Crystal record: Y3Ga5O4 (C2)

Y3Ga5O4 was derived from Sc2O (I41/amd; itself a constructed crystal) by replacing 37.5% of the Sc by Y in an ordered pattern, then replacing Sc by Ga.

Our DFT code relaxed the cell in r2SCAN, with our DFT code's soft PAW datasets, plane waves to 500 eV, Gaussian smearing of 0.1 eV. A copy was also relaxed with the hybrid HSE06 (our DFT code).

Computing times, on virtual CPUs of a shared AMD EPYC server
Method | k-points | One run
r2SCAN (our DFT code) | 6×6×5 | 2.3 min on 1 CPU
r2SCAN+D3(BJ)-ATM (our DFT code) | 6×6×5 | 86 s on 1 CPU
TM (VASP) | 6×6×5 | not given
HSE06 (our DFT code) | 6×6×5 | 1.7 min on 8 CPUs
HSEsol (our DFT code) | 6×6×5 | 93 s on 6 CPUs
One run is the wall time to compute the 12-atom cell from scratch, at fixed geometry with those k-points, plus any analysis of its bands, orbitals and charges, which differs between methods.

An atom moved by 1.8 Å as the cell relaxed, so its bonds may not be those that it was built with. The cell's proportions changed by 77% as it relaxed. A machine-learned potential finds that this structure, once disturbed, distorts and gains at least 93 meV per atom. HSE06 tends to make a metal's bands too wide and its moments too large, so a GGA is often nearer to measurement. The density of states is a broadened average over interpolated bands, and can be 20% or more from the value at the Fermi level itself.

Property | Method and value
Formation energy (eV/atom) | r2SCAN gives −1.700, HSE06 gives −1.609
Volume per atom (Å³) | r2SCAN gives 17.78, HSE06 gives 17.90
Density of states within 0.4 eV of E_F (states/eV per atom) | r2SCAN gives 0.27, HSE06 gives 0.23
Highest phonon at Γ (cm⁻¹) | r2SCAN gives 640

It has no band gap in r2SCAN, and the states at the Fermi level are mainly Ga p and Y d. It has none in HSE06 or HSEsol either. The machine-learned potential SevenNet-0 has no result, as it relaxes the crystal to another structure.

At 0 K, r2SCAN finds it unstable, with imaginary vibration at the zone centre (down to 173i cm⁻¹).

data_Y3Ga5O4
_symmetry_space_group_name_H-M 'C2'
_symmetry_Int_Tables_number 5
_cell_length_a 6.473
_cell_length_b 11.302
_cell_length_c 6.644
_cell_angle_alpha 90
_cell_angle_beta 118.64
_cell_angle_gamma 90
loop_
_atom_site_label
_atom_site_fract_x
_atom_site_fract_y
_atom_site_fract_z
O1 0.3175 0.1661 0.5213
O2 0 0.4789 0
O3 0 0.4384 0.5
Ga1 0 0.7936 0.5
Ga2 0 0.8221 0
Y1 0.364 0.0653 0.2182
Ga3 0.4373 0.4777 0.275
Ga4 0 0.3042 0
Y2 0 0.2446 0.5